Relaxed structures: P-3m1 CaCd2Sb2(0001) on F-43m InP(110)

5 cells of CaCd2Sb2(0001) on 4 of InP(110), with [1-100] along [1-10]; the film is strained by +3.0% and +0.9% in the plane and −1.2% along its normal. The learned potential PET-MAD placed the film on the substrate, for up to three pairs of terminations. DFT then relaxed up to 6 Å on each side of the interface, with the rest of the substrate held and the rest of the film rigid, and the same atoms of each slab alone.

The interface (15 Ca, 30 Cd, 44 In, 44 P and 30 Sb atoms), relaxed in r2SCAN+rVV10:
163
Lattice="-8.3241 0 0 -4.162 -11.772 0 0 0 57.6" pbc="T T F"
P -10.407 -7.537 7.141
P -6.245 -7.537 7.141
P -6.245 -1.651 7.141
P -2.083 -1.651 7.141
In -8.327 -6.304 7.801
In -4.165 -6.304 7.801
In -8.327 -0.418 7.801
In -4.165 -0.418 7.801
In -10.403 -8.842 9.361
In -6.241 -8.842 9.361
In -6.24 -2.956 9.361
In -2.079 -2.956 9.361
P -8.322 -10.306 9.461
P -4.16 -10.306 9.461
P -8.322 -4.42 9.461
P -4.16 -4.42 9.461
P -10.404 -7.389 11.495
P -6.242 -7.389 11.495
P -6.242 -1.503 11.495
P -2.08 -1.503 11.495
In -8.322 -5.907 11.555
In -4.16 -5.907 11.555
In -8.322 -0.021 11.555
In -4.16 -0.021 11.555
P -8.324 -10.3 13.601
P -4.162 -10.3 13.601
In -10.405 -8.829 13.601
In -6.243 -8.829 13.601
P -8.324 -4.415 13.601
P -4.162 -4.415 13.601
In -6.243 -2.943 13.601
In -2.081 -2.943 13.601
P -10.405 -7.358 15.682
P -6.243 -7.358 15.682
In -8.324 -5.886 15.682
In -4.162 -5.886 15.682
P -6.243 -1.472 15.682
P -2.081 -1.472 15.682
In -4.162 0 15.682
In 0 0 15.682
P -8.324 -10.3 17.763
P -4.162 -10.3 17.763
In -10.405 -8.829 17.763
In -6.243 -8.829 17.763
P -8.324 -4.415 17.763
P -4.162 -4.415 17.763
In -6.243 -2.943 17.763
In -2.081 -2.943 17.763
P -10.405 -7.358 19.844
P -6.243 -7.358 19.844
In -8.324 -5.886 19.844
In -4.162 -5.886 19.844
P -6.243 -1.472 19.844
P -2.081 -1.472 19.844
In -4.162 0 19.844
In 0 0 19.844
P -8.324 -10.3 21.925
P -4.162 -10.3 21.925
In -10.405 -8.829 21.925
In -6.243 -8.829 21.925
P -8.324 -4.415 21.925
P -4.162 -4.415 21.925
In -6.243 -2.943 21.925
In -2.081 -2.943 21.925
In -4.166 -11.763 24.033
P -10.399 -7.365 24.006
P -6.255 -7.322 23.96
In -8.337 -5.858 24.035
In -4.155 -5.903 23.972
P -6.244 -1.463 23.999
P -2.075 -1.48 23.996
In -4.154 -0.007 24.014
In -6.244 -8.789 26.009
P -8.287 -10.284 26.091
P -4.2 -10.294 26.136
In -10.405 -8.894 26.053
P -8.297 -4.393 26.141
P -4.181 -4.412 26.051
In -2.087 -2.951 26.075
In -6.232 -2.903 26.102
In -4.175 -6.178 27.824
P -10.357 -7.392 28.092
P -6.241 -1.414 28.129
In -8.315 -11.739 28.19
P -6.259 -7.514 28.219
In -8.298 -5.923 28.188
P -2.151 -1.579 28.163
In -0.083 -0.131 28.16
Cd -5.879 -9.368 30.098
Cd -1.593 -2.771 30.394
Cd -10.095 -8.116 30.501
Cd -5.984 -1.193 30.688
Sb -8.433 -10.373 30.902
Cd -5.655 -5.469 30.859
Sb -8.518 -5.31 31.026
Sb -0.287 -0.26 31.197
Sb -4.239 -3.175 31.512
Sb -4.296 -7.771 31.746
Ca -7.123 -7.843 33.121
Ca -2.938 -0.691 33.086
Ca -11.21 -10.162 33.188
Ca -2.836 -5.413 33.178
Ca -7.083 -3.125 33.156
Sb -5.696 -10.156 34.925
Sb -9.827 -7.801 34.903
Sb -5.699 -5.452 34.925
Sb -1.508 -3.065 34.895
Sb -5.684 -0.742 34.898
Cd -8.447 -10.151 35.882
Cd -4.285 -7.796 35.882
Cd -8.447 -5.442 35.882
Cd -4.285 -3.088 35.882
Cd -8.447 -0.733 35.882
Cd -5.695 -10.149 37.866
Cd -9.857 -7.794 37.866
Cd -5.695 -5.44 37.866
Cd -1.533 -3.085 37.866
Cd -5.695 -0.731 37.866
Sb -8.457 -10.147 38.845
Sb -4.295 -7.793 38.845
Sb -8.457 -5.439 38.845
Sb -4.295 -3.084 38.845
Sb -8.457 -0.73 38.845
Ca -11.233 -10.15 40.618
Ca -7.071 -7.795 40.618
Ca -2.909 -5.441 40.618
Ca -7.071 -3.086 40.618
Ca -2.909 -0.732 40.618
Sb -5.686 -10.148 42.393
Sb -9.848 -7.794 42.393
Sb -5.686 -5.44 42.393
Sb -1.524 -3.085 42.393
Sb -5.686 -0.731 42.393
Cd -8.447 -10.151 43.37
Cd -4.285 -7.796 43.37
Cd -8.447 -5.442 43.37
Cd -4.285 -3.088 43.37
Cd -8.447 -0.733 43.37
Cd -5.695 -10.149 45.354
Cd -9.857 -7.794 45.354
Cd -5.695 -5.44 45.354
Cd -1.533 -3.085 45.354
Cd -5.695 -0.731 45.354
Sb -8.457 -10.147 46.333
Sb -4.295 -7.793 46.333
Sb -8.457 -5.439 46.333
Sb -4.295 -3.084 46.333
Sb -8.457 -0.73 46.333
Ca -11.223 -10.15 48.071
Ca -7.061 -7.795 48.071
Ca -2.899 -5.441 48.071
Ca -7.061 -3.086 48.071
Ca -2.899 -0.732 48.071
Sb -5.693 -10.147 50.019
Sb -9.855 -7.793 50.019
Sb -5.693 -5.438 50.019
Sb -1.531 -3.084 50.019
Sb -5.693 -0.73 50.019
Cd -8.448 -10.148 50.502
Cd -4.286 -7.794 50.502
Cd -8.448 -5.44 50.502
Cd -4.286 -3.085 50.502
Cd -8.448 -0.731 50.502

The strained slab of P-3m1 CaCd2Sb2(0001) alone (15 Ca, 30 Cd and 30 Sb atoms), relaxed in r2SCAN+rVV10:
75
Lattice="-8.3241 0 0 -4.162 -11.772 0 0 0 33.6" pbc="T T F"
Cd -5.686 -10.149 6.927
Cd -9.848 -7.795 6.927
Cd -5.686 -5.44 6.927
Cd -1.524 -3.086 6.927
Cd -5.686 -0.731 6.927
Sb -8.445 -10.148 7.406
Sb -4.283 -7.794 7.406
Sb -8.445 -5.439 7.406
Sb -4.283 -3.085 7.406
Sb -8.445 -0.73 7.406
Ca -11.231 -10.15 9.328
Ca -7.069 -7.796 9.328
Ca -2.907 -5.441 9.328
Ca -7.069 -3.087 9.328
Ca -2.907 -0.733 9.328
Sb -5.674 -10.151 11.089
Sb -9.836 -7.797 11.089
Sb -5.674 -5.442 11.089
Sb -1.512 -3.088 11.089
Sb -5.674 -0.733 11.089
Cd -8.434 -10.15 12.057
Cd -4.272 -7.796 12.057
Cd -8.434 -5.441 12.057
Cd -4.272 -3.087 12.057
Cd -8.434 -0.733 12.057
Cd -5.683 -10.148 14.041
Cd -9.845 -7.793 14.041
Cd -5.683 -5.439 14.041
Cd -1.521 -3.084 14.041
Cd -5.683 -0.73 14.041
Sb -8.444 -10.147 15.02
Sb -4.283 -7.792 15.02
Sb -8.444 -5.438 15.02
Sb -4.282 -3.083 15.02
Sb -8.444 -0.729 15.02
Ca -11.22 -10.149 16.793
Ca -7.059 -7.794 16.793
Ca -2.896 -5.44 16.793
Ca -7.058 -3.086 16.793
Ca -2.896 -0.731 16.793
Sb -5.674 -10.148 18.567
Sb -9.836 -7.793 18.567
Sb -5.674 -5.439 18.567
Sb -1.512 -3.084 18.567
Sb -5.674 -0.73 18.567
Cd -8.434 -10.15 19.545
Cd -4.272 -7.796 19.545
Cd -8.434 -5.441 19.545
Cd -4.272 -3.087 19.545
Cd -8.434 -0.733 19.545
Cd -5.683 -10.148 21.529
Cd -9.845 -7.793 21.529
Cd -5.683 -5.439 21.529
Cd -1.521 -3.084 21.529
Cd -5.683 -0.73 21.529
Sb -8.444 -10.147 22.508
Sb -4.283 -7.792 22.508
Sb -8.444 -5.438 22.508
Sb -4.282 -3.083 22.508
Sb -8.444 -0.729 22.508
Ca -11.211 -10.149 24.246
Ca -7.049 -7.794 24.246
Ca -2.887 -5.44 24.246
Ca -7.049 -3.086 24.246
Ca -2.887 -0.731 24.246
Sb -5.681 -10.146 26.194
Sb -9.843 -7.792 26.194
Sb -5.681 -5.438 26.194
Sb -1.519 -3.083 26.194
Sb -5.681 -0.729 26.194
Cd -8.436 -10.148 26.677
Cd -4.274 -7.793 26.677
Cd -8.436 -5.439 26.677
Cd -4.274 -3.084 26.677
Cd -8.436 -0.73 26.677
